Relaxed crystal structures

Co5SiP2 (P-3m1), relaxed in r2SCAN+rVV10:
{"group": "P-3m1", "cell": {"a": 3.671, "c": 7.668}, "sites": [["Co", "1a", 0, 0, 0], ["Co", "2d", "1/3", "2/3", 0.2133], ["Co", "2d", "1/3", "2/3", 0.5831], ["Si", "1b", 0, 0, 0.5], ["P", "2d", "1/3", "2/3", 0.8557]]}

Co5SiP2 (Pbam), relaxed in r2SCAN+rVV10:
{"group": "Pbam", "cell": {"a": 4.918, "b": 10.029, "c": 3.502}, "sites": [["Co", "2c", 0, 0.5, 0], ["Co", "4g", 0.1873, 0.2133, 0], ["Co", "4h", 0.3635, 0.3807, 0.5], ["Si", "2a", 0, 0, 0], ["P", "4h", 0.4407, 0.1612, 0.5]]}

Co5SiP2 (Amm2), relaxed in r2SCAN+rVV10:
{"group": "Amm2", "cell": {"a": 3.446, "b": 10.52, "c": 5.186}, "sites": [["Co", "2a", 0, 0, 0.26], ["Co", "4d", 0, 0.1243, 0.8333], ["Co", "4e", 0.5, 0.2954, 0.6622], ["Si", "2b", 0.5, 0, -0.0485], ["P", "4d", 0, 0.3188, -0.0521]]}

Co5SiP2 (I-4m2), relaxed in r2SCAN+rVV10:
{"group": "I-4m2", "cell": {"a": 3.609, "c": 15.212}, "sites": [["Co", "4f", 0, 0.5, 0.0881], ["Co", "4f", 0, 0.5, 0.9105], ["Co", "2c", 0, 0.5, 0.25], ["Si", "2a", 0, 0, 0], ["P", "4e", 0, 0, 0.3325]]}

Co6SiP2 (I4/mmm), relaxed in r2SCAN+rVV10:
{"group": "I4/mmm", "cell": {"a": 3.624, "c": 15.427}, "sites": [["Co", "8g", 0, 0.5, 0.0863], ["Co", "4d", 0, 0.5, 0.25], ["Si", "2a", 0, 0, 0], ["P", "4e", 0, 0, 0.3332]]}

Co5SiP2 (P1), relaxed in r2SCAN+rVV10:
{"group": "P1", "cell": {"a": 6.263, "b": 6.259, "c": 25.965, "alpha": 87.8, "beta": 87.72, "gamma": 120.04}, "sites": [["Si", "1a", 0.677, 0.3436, 0.9692], ["Co", "1a", 0.354, 0.4012, -0.0037], ["Co", "1a", 0.6021, 0.9546, -0.0037], ["Co", "1a", 0.0484, 0.6491, -0.0036], ["Si", "1a", 0.9582, 0.2431, 0.0242], ["Si", "1a", 0.742, 0.7076, 0.0242], ["Si", "1a", 0.2775, 0.0272, 0.0243], ["Co", "1a", 0.6488, 0.3153, 0.0576], ["Si", "1a", 0.3157, 0.6499, 0.0561], ["Co", "1a", 0.9922, 0.7354, 0.0918], ["Co", "1a", 0.2051, 0.2285, 0.0917], ["Co", "1a", 0.715, 0.947, 0.0914], ["Si", "1a", 0.5877, 0.5311, 0.1247], ["Si", "1a", 0.3961, 0.0262, 0.1253], ["Si", "1a", 0.9007, 0.3292, 0.1247], ["Co", "1a", 0.2871, 0.6263, 0.1406], ["Si", "1a", 0.9539, 0.9475, 0.1581], ["Co", "1a", 0.6215, -0.0227, 0.1881], ["Co", "1a", 0.8933, 0.5648, 0.1891], ["Co", "1a", 0.303, 0.2712, 0.1884], ["Si", "1a", 0.2519, 0.9083, 0.2236], ["P", "1a", 0.9198, 0.258, 0.2294], ["P", "1a", 0.585, 0.5807, 0.2294], ["Co", "1a", 0.9103, 0.9134, 0.2487], ["Co", "1a", 0.2484, 0.5708, 0.2498], ["Co", "1a", 0.5765, 0.2411, 0.2556], ["Co", "1a", 0.5606, 0.5603, 0.3117], ["Co", "1a", 0.8947, 0.2227, 0.3116], ["Co", "1a", 0.222, 0.8865, 0.3105], ["P", "1a", 0.886, 0.8814, 0.3388], ["P", "1a", 0.2173, 0.5501, 0.3384], ["P", "1a", 0.5477, 0.212, 0.3396], ["Co", "1a", 0.2087, 0.2066, 0.3669], ["Co", "1a", 0.5415, 0.8726, 0.367], ["Co", "1a", 0.873, 0.5369, 0.367], ["Co", "1a", 0.8559, 0.8536, 0.4238], ["Co", "1a", 0.189, 0.5204, 0.4237], ["Co", "1a", 0.5218, 0.1864, 0.4241], ["P", "1a", 0.1796, 0.1778, 0.4522], ["P", "1a", 0.5129, 0.8441, 0.4522], ["P", "1a", 0.8465, 0.511, 0.4522], ["Co", "1a", 0.504, 0.502, 0.4804], ["Co", "1a", 0.8372, 0.1685, 0.4804], ["Co", "1a", 0.1704, 0.8351, 0.4804], ["Co", "1a", 0.1519, 0.1503, 0.5372], ["Co", "1a", 0.4852, 0.8168, 0.5372], ["Co", "1a", 0.8185, 0.4834, 0.5372], ["P", "1a", 0.476, 0.4744, 0.5655], ["P", "1a", 0.8093, 0.141, 0.5655], ["P", "1a", 0.1426, 0.8077, 0.5655], ["Co", "1a", 0.8001, 0.7986, 0.5937], ["Co", "1a", 0.1334, 0.4652, 0.5937], ["Co", "1a", 0.4667, 0.1319, 0.5937], ["Co", "1a", 0.4482, 0.447, 0.6505], ["Co", "1a", 0.7814, 0.1136, 0.6505], ["Co", "1a", 0.1148, 0.7802, 0.6505], ["P", "1a", 0.7724, 0.7714, 0.6787], ["P", "1a", 0.1059, 0.4378, 0.6787], ["P", "1a", 0.4388, 0.1043, 0.6787], ["Co", "1a", 0.0965, 0.0954, 0.7069], ["Co", "1a", 0.4297, 0.762, 0.707], ["Co", "1a", 0.7632, 0.4288, 0.7067], ["Co", "1a", 0.7451, 0.7446, 0.7639], ["Co", "1a", 0.078, 0.4094, 0.7639], ["Co", "1a", 0.4099, 0.0765, 0.7639], ["P", "1a", 0.0686, 0.0678, 0.7919], ["P", "1a", 0.4018, 0.7344, 0.792], ["P", "1a", 0.7354, 0.4013, 0.7912], ["Co", "1a", 0.3951, 0.3941, 0.8205], ["Co", "1a", 0.7236, 0.0589, 0.8205], ["Co", "1a", 0.0588, 0.7226, 0.8205], ["Co", "1a", 0.0407, 0.0403, 0.8766], ["Co", "1a", 0.3732, 0.7063, 0.8788], ["Co", "1a", 0.7065, 0.3728, 0.8788], ["P", "1a", 0.3631, 0.3685, 0.9047], ["P", "1a", 0.6942, 0.0254, 0.9047], ["P", "1a", 0.0372, 0.6995, 0.9047], ["Co", "1a", 0.7047, 0.6983, 0.9352], ["Co", "1a", 0.0153, 0.3383, 0.9352], ["Co", "1a", 0.3444, 0.0274, 0.9353]]}

Co5SiP2 (P3), relaxed in r2SCAN+rVV10:
{"group": "P3", "cell": {"a": 6.256, "c": 23.173}, "sites": [["Co", "1a", 0, 0, 0.968], ["Si", "1c", "2/3", "1/3", 0.9695], ["Co", "3d", 0.3605, 0.4203, 0.0033], ["Si", "3d", 0.9621, 0.2419, 0.0329], ["Co", "1c", "2/3", "1/3", 0.069], ["Si", "1b", "1/3", "2/3", 0.0711], ["Co", "3d", 0.0202, 0.7625, 0.1105], ["Si", "3d", 0.6275, 0.5669, 0.146], ["Co", "1b", "1/3", "2/3", 0.1649], ["Si", "1a", 0, 0, 0.1834], ["Co", "3d", 0.6726, 0.0408, 0.2191], ["P", "3d", 0.3384, 1.0001, 0.2633], ["Co", "1a", 0, 0, 0.2842], ["Co", "1b", "1/3", "2/3", 0.2857], ["Co", "1c", "2/3", "1/3", 0.294], ["Co", "3d", 0.3293, -0.0031, 0.3554], ["P", "1a", 0, 0, 0.3869], ["P", "1b", "1/3", "2/3", 0.3864], ["P", "1c", "2/3", "1/3", 0.3879], ["Co", "3d", 0.3344, 0.3338, 0.418], ["Co", "1a", 0, 0, 0.4816], ["Co", "1b", "1/3", "2/3", 0.4814], ["Co", "1c", "2/3", "1/3", 0.4821], ["P", "3d", 0.3332, 0.3335, 0.5134], ["Co", "3d", 0.3331, -0.0001, 0.5449], ["Co", "3d", 0.3334, 0.3333, 0.6084], ["P", "3d", 0.3333, -0.0001, 0.64], ["Co", "1a", 0, 0, 0.6715], ["Co", "1b", "1/3", "2/3", 0.6715], ["Co", "1c", "2/3", "1/3", 0.6716], ["Co", "3d", 0.3333, -0.0004, 0.7353], ["P", "1a", 0, 0, 0.766], ["P", "1b", "1/3", "2/3", 0.7664], ["P", "1c", "2/3", "1/3", 0.7663], ["Co", "3d", 0.3346, 0.3333, 0.7984], ["Co", "1a", 0, 0, 0.8614], ["Co", "1b", "1/3", "2/3", 0.8614], ["Co", "1c", "2/3", "1/3", 0.8642], ["P", "3d", 0.3302, 0.3337, 0.893], ["Co", "3d", 0.3349, -0.0019, 0.9256]]}

CoSi (Pm-3m), relaxed in r2SCAN+rVV10:
{"group": "Pm-3m", "cell": {"a": 2.758}, "sites": [["Co", "1a", 0, 0, 0], ["Si", "1b", 0.5, 0.5, 0.5]]}

Co5SiP2 (P4/nmm), relaxed in r2SCAN+rVV10:
{"group": "P4/nmm", "origin": 1, "cell": {"a": 3.614, "c": 66.455}, "sites": [["Si", "2c", 0, 0.5, 0], ["Si", "2c", 0, 0.5, 0.0472], ["Si", "2c", 0, 0.5, 0.9528], ["Si", "2c", 0, 0.5, 0.0936], ["Si", "2c", 0, 0.5, 0.905], ["Co", "4f", 0, 0, 0.0236], ["Co", "4f", 0, 0, 0.0706], ["Co", "4f", 0, 0, 0.1165], ["Co", "4f", 0, 0, 0.1557], ["Co", "4f", 0, 0, 0.1939], ["Co", "4f", 0, 0, 0.2322], ["Co", "4f", 0, 0, 0.2704], ["Co", "4f", 0, 0, 0.3087], ["Co", "4f", 0, 0, 0.3469], ["Co", "4f", 0, 0, 0.3852], ["Co", "4f", 0, 0, 0.4235], ["Co", "4f", 0, 0, 0.4617], ["Co", "2b", 0, 0, 0.5], ["P", "2c", 0, 0.5, 0.1375], ["P", "2c", 0, 0.5, 0.825], ["P", "2c", 0, 0.5, 0.2131], ["P", "2c", 0, 0.5, 0.7487], ["P", "2c", 0, 0.5, 0.2896], ["P", "2c", 0, 0.5, 0.6722], ["P", "2c", 0, 0.5, 0.3661], ["P", "2c", 0, 0.5, 0.5957], ["P", "2c", 0, 0.5, 0.4426], ["P", "2c", 0, 0.5, 0.5191]]}

Co5SiP2 (P4/nmm), relaxed in r2SCAN+rVV10:
{"group": "P4/nmm", "origin": 1, "cell": {"a": 3.648, "c": 13.083}, "sites": [["Si", "2c", 0, 0.5, 0.9937], ["Co", "4f", 0, 0, 0.1098], ["Co", "4f", 0, 0, 0.3067], ["Co", "2b", 0, 0, 0.5], ["P", "2c", 0, 0.5, 0.216], ["P", "2c", 0, 0.5, 0.5957]]}

Co5SiP2 (P-4m2), relaxed in r2SCAN+rVV10:
{"group": "P-4m2", "cell": {"a": 3.613, "c": 66.619}, "sites": [["Si", "2g", 0, 0.5, 0], ["Si", "2g", 0, 0.5, 0.0475], ["Si", "2g", 0, 0.5, 0.9525], ["Si", "2g", 0, 0.5, 0.0945], ["Si", "2g", 0, 0.5, 0.9042], ["Co", "2e", 0, 0, 0.0264], ["Co", "2f", 0.5, 0.5, 0.0209], ["Co", "2e", 0, 0, 0.0683], ["Co", "2f", 0.5, 0.5, 0.0738], ["Co", "2e", 0, 0, 0.1179], ["Co", "2f", 0.5, 0.5, 0.1169], ["Co", "2e", 0, 0, 0.1566], ["Co", "2f", 0.5, 0.5, 0.1562], ["Co", "2e", 0, 0, 0.1947], ["Co", "2f", 0.5, 0.5, 0.1945], ["Co", "2e", 0, 0, 0.2328], ["Co", "2f", 0.5, 0.5, 0.2328], ["Co", "2e", 0, 0, 0.2709], ["Co", "2f", 0.5, 0.5, 0.2709], ["Co", "2e", 0, 0, 0.3091], ["Co", "2f", 0.5, 0.5, 0.3091], ["Co", "2e", 0, 0, 0.3473], ["Co", "2f", 0.5, 0.5, 0.3473], ["Co", "2e", 0, 0, 0.3855], ["Co", "2f", 0.5, 0.5, 0.3855], ["Co", "2e", 0, 0, 0.4236], ["Co", "2f", 0.5, 0.5, 0.4236], ["Co", "2e", 0, 0, 0.4618], ["Co", "2f", 0.5, 0.5, 0.4618], ["Co", "1d", 0, 0, 0.5], ["Co", "1c", 0.5, 0.5, 0.5], ["P", "2g", 0, 0.5, 0.1382], ["P", "2g", 0, 0.5, 0.8243], ["P", "2g", 0, 0.5, 0.2137], ["P", "2g", 0, 0.5, 0.7481], ["P", "2g", 0, 0.5, 0.29], ["P", "2g", 0, 0.5, 0.6718], ["P", "2g", 0, 0.5, 0.3664], ["P", "2g", 0, 0.5, 0.5954], ["P", "2g", 0, 0.5, 0.4427], ["P", "2g", 0, 0.5, 0.5191]]}

Co5SiP2 (P4/nmm), relaxed in r2SCAN+rVV10:
{"group": "P4/nmm", "origin": 2, "cell": {"a": 3.617, "c": 26.546}, "sites": [["Co", "2a", 0.75, 0.25, 0], ["Co", "2b", 0.75, 0.25, 0.5], ["Co", "4f", 0.75, 0.25, 0.0957], ["Co", "4f", 0.75, 0.25, 0.1914], ["Co", "4f", 0.75, 0.25, 0.2872], ["Co", "4f", 0.75, 0.25, 0.3853], ["Si", "2c", 0.25, 0.25, 0.439], ["Si", "2c", 0.25, 0.25, 0.5575], ["P", "2c", 0.25, 0.25, 0.0478], ["P", "2c", 0.25, 0.25, 0.2389], ["P", "2c", 0.25, 0.25, 0.6673], ["P", "2c", 0.25, 0.25, 0.8565]]}

Co5SiP2 (P4/nmm), relaxed in r2SCAN+rVV10:
{"group": "P4/nmm", "origin": 2, "cell": {"a": 3.616, "c": 53.108}, "sites": [["Co", "2a", 0.75, 0.25, 0], ["Co", "2b", 0.75, 0.25, 0.5], ["Co", "4f", 0.75, 0.25, 0.0479], ["Co", "4f", 0.75, 0.25, 0.0957], ["Co", "4f", 0.75, 0.25, 0.1436], ["Co", "4f", 0.75, 0.25, 0.1914], ["Co", "4f", 0.75, 0.25, 0.2393], ["Co", "4f", 0.75, 0.25, 0.2871], ["Co", "4f", 0.75, 0.25, 0.335], ["Co", "4f", 0.75, 0.25, 0.384], ["Co", "4f", 0.75, 0.25, 0.4412], ["Si", "2c", 0.25, 0.25, 0.4108], ["Si", "2c", 0.25, 0.25, 0.4705], ["Si", "2c", 0.25, 0.25, 0.5294], ["Si", "2c", 0.25, 0.25, 0.5875], ["P", "2c", 0.25, 0.25, 0.0239], ["P", "2c", 0.25, 0.25, 0.1196], ["P", "2c", 0.25, 0.25, 0.2154], ["P", "2c", 0.25, 0.25, 0.3108], ["P", "2c", 0.25, 0.25, 0.6423], ["P", "2c", 0.25, 0.25, 0.7368], ["P", "2c", 0.25, 0.25, 0.8325], ["P", "2c", 0.25, 0.25, 0.9282]]}
